Relaxed structures from a DFT study of Fe on Ga's site at the Ga core of the 90° Shockley partial in GaAs (F-43m)

They can include metastable forms and reference structures, such as a clean host or a free molecule. Learned potentials proposed many of the starting structures, and made any amorphous part.

The defect in the dipole's cell (As288FeGa287, charge -1, net moment 2 μB), relaxed in r2SCAN:
576
Lattice="19.6274 -19.6999 0.0151 21.968 19.6999 -0.0305 0 0 16.0337" pbc="T T T"
As 20.442 -16.828 0.025
Ga 22.733 -16 0.025
As 15.68 -13.54 0.023
As 22.626 -13.543 0.015
Ga 18 -12.716 0.022
Ga 24.906 -12.682 0.007
As 10.982 -10.26 0.029
As 17.968 -10.254 0.013
Ga 13.315 -9.423 0.007
Ga 20.287 -9.437 0.009
As 20.32 -6.977 0.005
Ga 22.637 -6.153 -0.001
Ga 29.483 -6.222 0.01
Ga 8.619 -6.1 0.024
Ga 15.7 -6.141 0.002
As 29.517 -3.782 -0.007
As 36.21 -3.76 0.01
As 8.55 -3.634 0.026
Ga 3.829 -2.865 0.027
Ga 18.176 -2.87 -0.004
As 18.499 -0.424 -0.003
Ga 1.136 0.415 0.037
Ga 35.875 0.354 -0.012
As 35.442 2.814 0.017
As 7.65 2.899 -0.002
As 21.127 2.871 -0.01
As 14.262 2.966 -0.009
Ga 16.574 3.712 -0.009
Ga 23.463 3.707 -0.013
Ga 37.75 3.698 0.006
As 30.602 6.099 0.029
As 16.68 6.16 -0.001
As 23.578 6.163 -0.006
Ga 32.942 6.948 0.011
Ga 18.978 6.978 -0.007
Ga 25.912 6.977 0
As 19.013 9.431 0
As 25.952 9.441 0
Ga 14.43 10.221 0.021
Ga 21.313 10.261 -0.006
Ga 28.281 10.268 0.013
As 21.282 12.718 -0.005
As 28.265 12.737 0.001
Ga 16.677 13.498 -0.001
Ga 23.587 13.544 -0.006
As 23.489 15.999 -0.011
Ga 18.84 16.809 -0.007
As 3.485 -0.414 0.095
Ga 8.106 0.451 0.089
Ga 30.593 3.611 0.073
As 14.4 12.658 0.06
Ga 31.804 -3.006 0.16
Ga 13.703 0.567 0.161
As 32.284 -0.656 0.56
Fe 11.453 0.564 1.431
As 12.23 -3.585 1.88
As 28.746 -0.476 1.943
As 34.683 -0.52 1.917
Ga 24.313 0.424 1.924
As 10.95 2.905 1.947
Ga 8.709 7.021 1.95
As 16.986 -16.824 2.029
Ga 19.288 -15.992 2.029
As 19.173 -13.537 2.021
As 26.053 -13.501 1.994
Ga 14.471 -12.754 2.028
Ga 21.478 -12.718 2.017
As 14.467 -10.269 2.017
As 21.439 -10.262 2.01
As 28.308 -10.249 1.987
Ga 30.618 -9.495 1.998
Ga 9.817 -9.396 2.036
Ga 16.8 -9.437 2.019
Ga 23.739 -9.434 2.008
As 30.609 -7.071 1.999
As 16.838 -6.967 2.019
As 23.763 -6.982 2.003
As 9.829 -6.904 2.026
Ga 19.174 -6.153 2.01
Ga 26.067 -6.174 1.996
Ga 12.177 -6.062 1.957
As 5.052 -3.66 2.037
As 19.297 -3.693 2.011
As 26.153 -3.72 1.991
Ga 21.633 -2.859 1.994
Ga 28.457 -2.933 1.996
Ga 35.107 -2.918 2.025
Ga 14.647 -2.813 1.973
As 15.055 -0.378 2.016
As 21.952 -0.41 1.975
Ga 17.39 0.416 1.991
Ga 39.295 0.42 1.994
As 4.253 2.871 2.012
As 17.68 2.866 1.992
As 24.628 2.871 1.979
Ga 34.172 3.55 2.028
Ga 19.993 3.697 1.991
Ga 27.007 3.663 1.989
Ga 6.504 3.758 1.981
Ga 13.169 3.813 1.997
As 27.086 6.135 1.997
As 34.104 6.059 2.008
As 13.265 6.236 2.002
As 20.114 6.153 1.996
Ga 29.437 6.938 2.038
Ga 15.565 6.988 2.006
Ga 22.426 6.987 1.997
As 15.579 9.425 2.019
As 22.47 9.446 2
As 29.463 9.427 2.017
Ga 17.867 10.251 2.004
Ga 24.788 10.274 2.002
As 17.831 12.698 2.005
As 24.77 12.736 2
Ga 20.117 13.53 1.999
Ga 27.091 13.577 2.007
As 20.012 15.98 1.991
Ga 22.293 16.816 1.989
As 21.987 19.273 1.996
Ga 32.889 -6.257 2.1
Ga 7.378 -2.779 2.072
Ga 4.709 0.428 2.067
As 31.715 2.749 2.116
As 32.86 -3.83 2.183
As 7.117 -0.319 2.196
Ga 31.021 0.363 2.356
As 11.717 -0.369 3.688
Ga 11.185 -2.751 3.948
Ga 27.627 0.401 3.901
Ga 35.836 0.4 3.894
Ga 9.86 3.832 3.931
As 20.447 -16.827 4.032
Ga 22.738 -15.999 4.032
As 15.687 -13.543 4.026
As 22.624 -13.546 4.021
Ga 18.005 -12.718 4.023
Ga 24.913 -12.719 4.013
As 10.982 -10.268 4.033
As 17.974 -10.259 4.017
As 24.866 -10.272 4.009
Ga 27.161 -9.471 3.996
Ga 13.306 -9.397 4.013
Ga 20.291 -9.44 4.013
As 20.325 -6.983 4.008
As 27.158 -7.039 3.999
As 13.324 -6.909 3.993
Ga 29.468 -6.324 3.999
Ga 22.636 -6.152 4.004
Ga 15.676 -6.108 4.018
Ga 8.675 -6.008 4.038
As 29.465 -3.911 3.983
As 22.751 -3.697 3.997
As 36.243 -3.75 4.022
As 15.764 -3.639 4.019
As 8.703 -3.503 4.049
Ga 3.8 -2.874 4.027
Ga 25.065 -2.875 3.991
Ga 18.143 -2.849 4.007
As 3.484 -0.417 4.018
As 18.456 -0.401 4.033
As 25.327 -0.422 3.969
As 38.194 -0.427 3.991
Ga 1.157 0.419 4.006
Ga 20.821 0.422 3.995
As 28.146 2.823 4.015
As 35.442 2.845 4.022
As 14.274 2.875 3.969
As 21.132 2.872 3.99
As 7.582 3.006 4.01
Ga 16.566 3.688 4
Ga 23.471 3.701 3.984
Ga 37.761 3.698 3.998
As 16.675 6.143 4.007
As 23.587 6.163 3.994
As 9.841 6.257 3.956
Ga 32.943 6.936 4.014
Ga 12.135 7.029 4.001
Ga 18.974 6.967 4.002
Ga 25.921 6.985 3.996
As 19.009 9.42 4.003
As 12.131 9.455 4.005
As 25.968 9.455 4.001
Ga 14.438 10.214 4.028
Ga 21.308 10.255 4.004
Ga 28.3 10.297 4.012
As 21.276 12.71 4.003
As 28.308 12.781 4.007
Ga 16.69 13.505 4.015
Ga 23.578 13.535 4.002
As 23.47 15.989 3.996
Ga 18.869 16.819 3.999
Ga 13.996 0.41 4.066
Ga 30.58 3.591 4.111
As 30.598 6.085 4.067
As 14.423 12.643 4.06
Ga 31.683 -3.035 4.194
Ga 8.094 0.618 4.317
As 31.177 -0.632 4.704
Ga 10.313 0.599 5.384
As 28.87 -0.615 5.742
As 34.838 -0.463 5.932
As 10.933 2.936 5.914
As 16.976 -16.827 6.038
Ga 19.281 -15.997 6.037
As 19.169 -13.541 6.031
As 26.044 -13.499 6.034
Ga 14.513 -12.709 6.028
Ga 21.474 -12.722 6.026
As 21.434 -10.266 6.02
As 14.487 -10.241 6.014
As 28.308 -10.245 6.004
Ga 30.611 -9.471 6.025
Ga 9.818 -9.401 6.036
Ga 16.816 -9.426 6.018
Ga 23.734 -9.438 6.01
As 16.852 -6.964 6.007
As 23.756 -6.988 6.009
As 30.608 -7.042 6.028
As 9.829 -6.91 6.037
Ga 19.183 -6.151 6.009
Ga 26.061 -6.194 6.004
Ga 12.177 -6.067 6.02
As 5.004 -3.702 6.027
As 19.305 -3.694 5.998
As 26.131 -3.748 6
As 12.231 -3.584 6.021
Ga 28.434 -3.015 5.967
Ga 21.639 -2.861 5.999
Ga 35.096 -2.926 6.014
Ga 7.308 -2.815 6.026
As 21.948 -0.412 5.993
Ga 24.27 0.44 5.981
Ga 39.33 0.422 5.981
As 4.235 2.876 6.029
As 17.688 2.866 6.005
As 24.607 2.883 5.997
Ga 13.222 3.725 5.979
Ga 20.004 3.691 5.997
Ga 26.971 3.696 5.989
Ga 34.252 3.685 6.041
Ga 6.497 3.76 6.031
As 34.157 6.149 6.02
As 13.254 6.173 5.989
As 20.117 6.15 6.004
As 27.073 6.158 6.008
Ga 8.705 7.018 5.973
Ga 15.551 6.969 6.012
Ga 22.43 6.977 6
Ga 29.422 6.964 6.041
As 15.574 9.411 6.029
As 22.467 9.435 6.006
As 29.456 9.443 6.023
Ga 17.868 10.232 6.009
Ga 24.783 10.256 6.006
As 17.841 12.677 6.008
As 24.753 12.714 6.005
Ga 20.123 13.53 6.01
Ga 27.069 13.544 6.004
As 20.023 15.984 6.005
Ga 22.305 16.823 6.006
As 22.041 19.286 6.002
Ga 32.905 -6.272 6.077
As 32.876 -3.84 6.139
Ga 14.634 -2.783 6.054
As 6.757 -0.404 6.106
Ga 4.48 0.412 6.073
Ga 17.31 0.421 6.06
As 31.92 2.816 6.133
As 14.926 -0.332 6.187
Ga 32.589 0.43 6.4
As 10.187 -0.397 7.666
Ga 10.818 -2.784 7.923
As 25.479 -0.415 7.919
Ga 27.878 0.417 7.865
Ga 35.944 0.38 7.914
Ga 9.871 3.778 7.934
As 20.438 -16.827 8.047
Ga 22.724 -15.995 8.041
As 15.685 -13.537 8.038
As 22.626 -13.537 8.033
Ga 18.005 -12.714 8.037
Ga 24.905 -12.673 8.022
As 10.981 -10.258 8.045
As 17.972 -10.253 8.028
As 24.878 -10.229 8.018
Ga 13.316 -9.427 8.022
Ga 20.29 -9.434 8.024
Ga 27.181 -9.424 8.005
As 13.359 -6.956 7.997
As 20.323 -6.974 8.018
As 27.201 -6.979 8.011
Ga 29.508 -6.192 8.024
Ga 8.597 -6.122 8.041
Ga 15.704 -6.144 8.017
Ga 22.639 -6.148 8.013
As 36.235 -3.785 8.008
As 8.507 -3.665 8.043
As 15.83 -3.687 8.005
As 22.757 -3.688 8.006
As 29.566 -3.736 8.012
Ga 3.818 -2.87 8.047
Ga 18.186 -2.868 8.01
Ga 25.077 -2.858 7.995
As 18.526 -0.423 8.003
As 38.254 -0.433 7.997
Ga 20.842 0.425 7.991
As 35.454 2.821 8.033
As 7.63 2.881 8.01
As 21.133 2.874 8.006
As 28.18 2.856 7.969
As 14.359 3.008 8.006
Ga 23.466 3.709 8.003
Ga 37.766 3.704 8.021
Ga 16.639 3.759 8.01
As 30.601 6.1 8.041
As 9.838 6.213 7.967
As 16.709 6.193 8.016
As 23.578 6.164 8.011
Ga 12.136 6.989 7.99
Ga 19.001 6.999 8.011
Ga 25.91 6.974 8.015
Ga 32.94 6.952 8.022
As 12.133 9.419 7.999
As 19.022 9.445 8.018
As 25.946 9.435 8.017
Ga 14.43 10.215 8.034
Ga 21.321 10.266 8.013
Ga 28.273 10.257 8.028
As 21.285 12.719 8.016
As 28.248 12.721 8.017
Ga 16.692 13.475 8.008
Ga 23.588 13.541 8.014
As 23.483 15.995 8.013
Ga 18.86 16.802 8.009
As 3.471 -0.419 8.121
Ga 1.141 0.416 8.075
Ga 7.903 0.399 8.091
Ga 30.592 3.611 8.081
As 14.407 12.652 8.071
Ga 31.881 -3.01 8.202
Ga 13.887 0.625 8.264
As 32.442 -0.622 8.696
Ga 11.651 0.615 9.302
As 34.715 -0.608 9.787
As 12.246 -3.581 9.871
As 28.766 -0.469 9.932
Ga 24.315 0.428 9.94
As 10.968 2.932 9.917
As 19.173 -13.536 10.041
As 26.044 -13.501 10.01
Ga 14.474 -12.755 10.042
Ga 21.478 -12.716 10.036
As 14.47 -10.273 10.032
As 21.44 -10.26 10.027
As 28.303 -10.249 10.003
Ga 30.614 -9.501 10.012
Ga 16.803 -9.44 10.034
Ga 23.74 -9.429 10.024
As 30.605 -7.076 10.015
As 16.843 -6.971 10.033
As 23.766 -6.976 10.018
As 9.832 -6.903 10.039
Ga 19.177 -6.154 10.025
Ga 26.07 -6.167 10.011
Ga 12.182 -6.062 9.963
As 19.303 -3.693 10.024
As 26.159 -3.711 10.002
Ga 35.109 -3.026 10.027
Ga 21.638 -2.856 10.008
Ga 28.466 -2.927 10.01
Ga 14.685 -2.812 9.988
As 21.959 -0.407 9.992
Ga 17.496 0.414 10.031
Ga 39.288 0.425 10.026
As 4.24 2.87 10.029
As 17.711 2.872 10.014
As 24.628 2.875 9.997
Ga 34.157 3.563 10.03
Ga 20.013 3.703 10.015
Ga 27.006 3.665 10.005
Ga 6.489 3.758 9.983
Ga 13.209 3.824 9.983
As 27.086 6.136 10.013
As 34.101 6.067 10.019
As 13.268 6.243 10.014
As 20.124 6.159 10.016
Ga 8.699 7.021 9.962
Ga 15.572 6.991 10.02
Ga 22.433 6.989 10.017
As 15.581 9.426 10.035
As 22.472 9.446 10.02
As 29.463 9.429 10.031
Ga 17.87 10.25 10.024
Ga 24.787 10.27 10.021
As 17.832 12.697 10.028
As 24.765 12.73 10.021
Ga 20.119 13.528 10.021
Ga 27.083 13.565 10.026
As 20.011 15.98 10.018
Ga 22.293 16.817 10.016
As 21.985 19.275 10.037
As 16.99 -16.82 10.05
Ga 19.293 -15.989 10.052
Ga 9.818 -9.395 10.052
Ga 32.893 -6.3 10.119
As 5.033 -3.675 10.058
Ga 7.352 -2.799 10.091
As 15.211 -0.4 10.05
Ga 4.658 0.422 10.105
As 31.703 2.768 10.136
Ga 29.436 6.941 10.052
As 32.857 -3.873 10.227
As 7.03 -0.346 10.231
Ga 31.023 0.385 10.406
As 11.783 -0.379 11.601
Ga 11.199 -2.761 11.929
Ga 27.642 0.397 11.909
Ga 9.848 3.817 11.939
As 15.677 -13.549 12.044
As 22.622 -13.547 12.041
Ga 17.999 -12.723 12.042
Ga 24.911 -12.72 12.031
As 10.983 -10.268 12.049
As 17.971 -10.263 12.036
As 24.864 -10.273 12.026
Ga 27.158 -9.473 12.014
Ga 13.308 -9.401 12.026
Ga 20.289 -9.442 12.031
As 20.324 -6.984 12.026
As 27.154 -7.041 12.015
As 13.33 -6.914 11.998
Ga 29.464 -6.33 12.018
Ga 22.636 -6.152 12.02
Ga 15.684 -6.118 12.034
Ga 8.681 -6.007 12.05
As 29.454 -3.917 11.998
As 15.784 -3.652 12.033
As 22.75 -3.696 12.011
Ga 18.16 -2.852 12.025
Ga 25.065 -2.872 12.003
As 25.335 -0.419 11.98
As 38.082 -0.431 11.963
Ga 14.063 0.397 12.033
Ga 20.857 0.422 12.031
Ga 35.691 0.405 11.956
As 28.145 2.824 12.032
As 14.278 2.873 11.97
As 21.141 2.874 12.017
As 35.416 2.853 12.025
As 7.57 3.002 12.01
Ga 16.57 3.688 12.01
Ga 23.478 3.703 12.008
Ga 37.755 3.691 12.014
As 16.677 6.143 12.023
As 9.842 6.245 11.956
As 23.591 6.164 12.016
Ga 32.941 6.938 12.032
Ga 12.134 7.026 12.013
Ga 18.976 6.969 12.019
Ga 25.925 6.985 12.017
As 19.008 9.422 12.025
As 12.127 9.45 12.019
As 25.971 9.456 12.02
Ga 14.438 10.2 12.048
Ga 21.308 10.256 12.024
Ga 28.303 10.298 12.03
As 21.275 12.711 12.026
As 28.313 12.783 12.023
Ga 16.684 13.495 12.04
Ga 23.579 13.536 12.023
As 23.47 15.99 12.021
Ga 18.848 16.817 12.015
As 20.45 -16.828 12.056
Ga 22.741 -15.999 12.055
As 36.226 -3.755 12.062
As 8.711 -3.498 12.054
Ga 3.802 -2.874 12.054
As 3.489 -0.416 12.081
As 18.508 -0.407 12.08
Ga 1.155 0.417 12.053
Ga 30.569 3.612 12.133
As 30.593 6.098 12.082
As 14.421 12.626 12.086
Ga 31.669 -3.045 12.224
Ga 8.078 0.614 12.287
As 31.142 -0.639 12.696
Ga 10.336 0.628 13.238
As 28.852 -0.63 13.761
As 10.918 2.94 13.922
As 19.162 -13.545 14.05
As 26.049 -13.499 14.049
Ga 14.508 -12.71 14.048
Ga 21.47 -12.727 14.046
As 21.429 -10.27 14.038
As 28.307 -10.256 14.017
As 14.485 -10.241 14.031
Ga 30.609 -9.479 14.041
Ga 16.815 -9.428 14.038
Ga 23.73 -9.444 14.028
As 30.598 -7.053 14.046
As 16.851 -6.967 14.029
As 23.749 -6.994 14.026
Ga 19.184 -6.153 14.029
Ga 26.053 -6.202 14.021
Ga 12.185 -6.074 14.021
As 26.114 -3.755 14.014
As 5.027 -3.69 14.045
As 19.308 -3.697 14.022
As 12.249 -3.593 14.009
Ga 28.415 -3.033 13.985
Ga 21.643 -2.863 14.02
Ga 7.339 -2.805 14.047
As 34.75 -0.462 14.001
As 21.966 -0.415 14.029
Ga 24.289 0.436 14.007
Ga 39.245 0.414 13.987
As 4.253 2.876 14.049
As 17.672 2.864 14.024
As 24.612 2.881 14.019
Ga 13.202 3.725 13.97
Ga 19.995 3.689 14.019
Ga 26.975 3.693 14.012
Ga 6.512 3.762 14.046
As 20.114 6.148 14.023
As 34.154 6.145 14.037
As 13.25 6.173 14.001
As 27.076 6.156 14.028
Ga 8.713 7.007 13.984
Ga 15.547 6.964 14.027
Ga 22.429 6.977 14.02
As 22.469 9.436 14.024
As 29.458 9.447 14.042
Ga 17.863 10.235 14.03
Ga 24.787 10.26 14.024
As 17.833 12.682 14.036
As 24.762 12.72 14.023
Ga 20.114 13.535 14.027
Ga 27.081 13.553 14.022
As 20.009 15.991 14.023
Ga 22.293 16.826 14.023
As 21.983 19.285 14.011
As 16.963 -16.828 14.053
Ga 19.275 -16.002 14.054
Ga 9.82 -9.4 14.054
As 9.835 -6.907 14.051
Ga 32.894 -6.282 14.096
Ga 35.059 -2.92 14.051
Ga 14.645 -2.802 14.056
Ga 4.551 0.418 14.116
Ga 17.31 0.42 14.077
As 31.897 2.831 14.142
Ga 34.233 3.679 14.067
Ga 29.422 6.968 14.064
As 15.572 9.406 14.051
As 32.851 -3.857 14.164
As 6.862 -0.383 14.171
As 14.91 -0.35 14.182
Ga 32.467 0.433 14.423
As 10.48 -0.358 15.544
Ga 10.884 -2.776 15.929
As 25.489 -0.422 15.945
Ga 27.89 0.409 15.896
As 24.872 -10.241 16.034
Ga 27.174 -9.444 16.021
As 27.182 -7.003 16.027
As 13.354 -6.949 16.016
As 15.819 -3.683 16.03
As 22.755 -3.692 16.027
Ga 25.076 -2.864 16.018
As 38.205 -0.432 16.017
Ga 20.827 0.422 16.014
As 28.183 2.851 15.991
Ga 9.894 3.783 15.985
As 9.849 6.217 15.983
Ga 12.143 6.991 16.01
As 12.136 9.42 16.017
